Relaxed surfaces of BaLa2Se2F4 (I4/mmm)

Miller indices refer to the conventional cell with roughly a = 4.2 Å, c = 20.7 Å. A slab's termination, or an adsorbate's site, needn't be the most stable one. Unless it was free, the lattice is the bulk crystal's, which may come from another functional.

A (110) slab (4 Ba, 16 F, 8 La and 8 Se atoms), relaxed in r2SCAN with the first 14 atoms held:
36
Lattice="5.9342 0 0 -2.9671 10.3594 0 0 0 27.6683" pbc="T T F"
Ba 2.967 0 12.351
La 0 3.19 12.351
Se 2.967 4.103 12.351
Se 0 6.257 12.351
La 2.967 7.17 12.351
F 1.484 1.59 13.834
F 4.451 1.59 13.834
F -1.484 8.769 13.834
F 1.484 8.769 13.834
Ba 0 0 15.318
La 2.967 3.19 15.318
Se 0 4.103 15.318
Se 2.967 6.257 15.318
La 0 7.17 15.318
F 2.392 1.447 8.386
F -0.575 8.912 8.386
Ba 0.329 0 9.193
Se -0.031 3.968 9.238
Se 2.936 6.391 9.238
La 2.955 3.297 9.529
La -0.012 7.063 9.529
F 4.465 1.583 10.812
F 1.498 8.776 10.812
F 1.358 1.579 11.002
F -1.609 8.78 11.002
F 4.325 1.579 16.667
F 1.358 8.78 16.667
F 1.498 1.583 16.856
F -1.469 8.776 16.856
La -0.012 3.297 18.14
La 2.955 7.063 18.14
Se 2.936 3.968 18.431
Se -0.031 6.391 18.431
Ba 3.296 0 18.475
F 5.359 1.447 19.283
F 2.392 8.912 19.283

A (110) slab (4 Ba, 16 F, 8 La and 8 Se atoms), relaxed in r2SCAN with the first 18 atoms held:
36
Lattice="5.9342 0 0 -2.9671 10.3594 0 0 0 26.1848" pbc="T T F"
F 1.484 1.59 10.867
F 4.451 1.59 10.867
F -1.484 8.769 10.867
F 1.484 8.769 10.867
Ba 2.967 0 12.351
La 0 3.19 12.351
Se 2.967 4.103 12.351
Se 0 6.257 12.351
La 2.967 7.17 12.351
F 1.484 1.59 13.834
F 4.451 1.59 13.834
F -1.484 8.769 13.834
F 1.484 8.769 13.834
Ba 0 0 15.318
La 2.967 3.19 15.318
Se 0 4.103 15.318
Se 2.967 6.257 15.318
La 0 7.17 15.318
F 1.584 1.753 8.018
F 4.35 1.753 8.018
F -1.383 8.606 8.018
F 1.383 8.606 8.018
Ba 0 0 8.861
La 2.967 2.894 9.283
La 0 7.465 9.283
Se 0 4.497 9.452
Se 2.967 5.863 9.452
F 1.522 1.596 16.876
F 4.412 1.596 16.876
F -1.445 8.763 16.876
F 1.445 8.763 16.876
La 0 3.387 18.066
La 2.967 6.972 18.066
Ba 2.967 0 18.383
Se 2.967 3.958 18.532
Se 0 6.401 18.532

A (101) slab (3 Ba, 12 F, 6 La and 6 Se atoms), relaxed in r2SCAN:
27
Lattice="4.1961 0 0 -2.098 10.5697 0 0 0 27.5064" pbc="T T F"
F 0 3.793 7.16
La 2.098 4.025 8.253
F 2.098 1.586 8.493
Se 2.098 6.909 8.739
Ba 0 0.154 9.43
F 0 9.597 10.233
Se 0 3.783 10.443
La 0 7.236 10.923
F 2.098 8.559 11.433
F 0 1.115 11.944
La 2.098 2.719 12.531
Se 2.098 5.711 12.851
F 0 8.154 13.471
Ba 2.098 9.737 13.753
F 2.098 0.75 14.035
Se 0 3.193 14.656
La 0 6.185 14.976
F 2.098 7.788 15.563
F 0 0.345 16.073
La 2.098 1.668 16.583
Se 2.098 5.121 17.063
F 0 9.876 17.273
Ba 2.098 8.75 18.077
Se 0 1.995 18.768
F 0 7.318 19.013
La 0 4.879 19.253
F 2.098 5.111 20.346

A (001) slab (2 Ba, 8 F, 4 La and 4 Se atoms), relaxed in r2SCAN:
18
Lattice="4.1961 0 0 0 4.1961 0 0 0 34.3646" pbc="T T F"
Se 0 0 7.811
La 2.098 2.098 8.82
F 2.098 0 10.417
F 0 2.098 10.417
Ba 0 0 12.002
F 2.098 0 13.592
F 0 2.098 13.592
La 2.098 2.098 15.192
Se 0 0 16.105
Se 2.098 2.098 18.26
La 0 0 19.172
F 2.098 0 20.772
F 0 2.098 20.772
Ba 2.098 2.098 22.363
F 2.098 0 23.947
F 0 2.098 23.947
La 0 0 25.545
Se 2.098 2.098 26.554

A (103) slab (3 Ba, 12 F, 6 La and 6 Se atoms), relaxed in r2SCAN:
27
Lattice="4.1961 0 0 -2.098 12.1216 0 0 0 25.8837" pbc="T T F"
Se 0 3.761 7.981
F 0 0.456 8.369
F 0 8.371 8.758
La 2.098 1.89 9.141
Ba 2.098 10.038 9.168
La 0 6.064 9.733
F 0 11.27 10.082
F 2.098 7.386 10.21
Se 2.098 4.295 11.03
Se 0 1.378 11.454
F 2.098 10.145 11.754
F 0 6.423 12.226
La 0 11.621 12.601
Ba 2.098 7.764 12.942
La 0 3.907 13.283
F 0 9.105 13.658
F 2.098 5.383 14.129
Se 2.098 2.029 14.429
Se 2.098 11.233 14.854
F 2.098 8.142 15.674
F 0 4.258 15.802
La 0 9.464 16.151
La 0 1.516 16.743
Ba 2.098 5.49 16.716
F 0 7.157 17.126
F 2.098 2.95 17.515
Se 0 11.767 17.903

A (001) slab (6 Ba, 24 F, 12 La and 12 Se atoms), relaxed in r2SCAN:
54
Lattice="5.9342 0 0 2.9671 8.9012 0 0 0 34.3646" pbc="T T F"
Se 2.968 2.961 7.606
Se 5.935 6.122 8.182
Se 2.968 8.701 8.182
La 2.968 0.21 8.866
La 5.935 2.961 8.874
La 2.968 5.711 8.866
F 1.428 1.632 10.348
F 4.508 1.634 10.347
F 4.508 4.288 10.347
F 7.362 4.29 10.348
F 2.973 6.422 11.087
F 5.94 8.401 11.087
Ba 5.933 5.956 11.959
Ba 2.966 8.867 11.959
Ba 2.967 2.961 12.083
F 1.446 1.462 13.555
F 4.485 1.462 13.555
F 4.485 4.46 13.555
F 7.38 4.459 13.555
F 4.453 7.416 13.597
F 7.42 7.407 13.597
La 2.964 5.95 15.149
La 5.931 8.873 15.149
La 5.931 2.961 15.182
Se 2.964 2.961 16.039
Se 5.931 0.001 16.089
Se 5.931 5.921 16.089
Se 2.964 0.001 18.216
Se 2.964 5.921 18.216
Se 5.931 2.961 18.266
La 2.963 2.961 19.123
La 5.931 5.95 19.156
La 2.964 8.873 19.156
F 4.441 7.416 20.708
F 7.408 7.407 20.708
F 1.515 1.462 20.75
F 4.409 1.462 20.75
F 1.515 4.459 20.75
F 4.409 4.46 20.75
Ba 5.928 2.961 22.222
Ba 2.962 5.956 22.346
Ba 5.929 8.867 22.346
F 5.922 6.422 23.218
F 2.955 8.401 23.218
F 1.533 1.632 23.957
F 4.386 1.634 23.958
F 1.533 4.29 23.957
F 4.386 4.288 23.958
La 5.926 0.21 25.439
La 2.959 2.961 25.431
La 5.926 5.711 25.439
Se 2.959 6.122 26.123
Se 5.926 8.701 26.123
Se 5.927 2.961 26.699
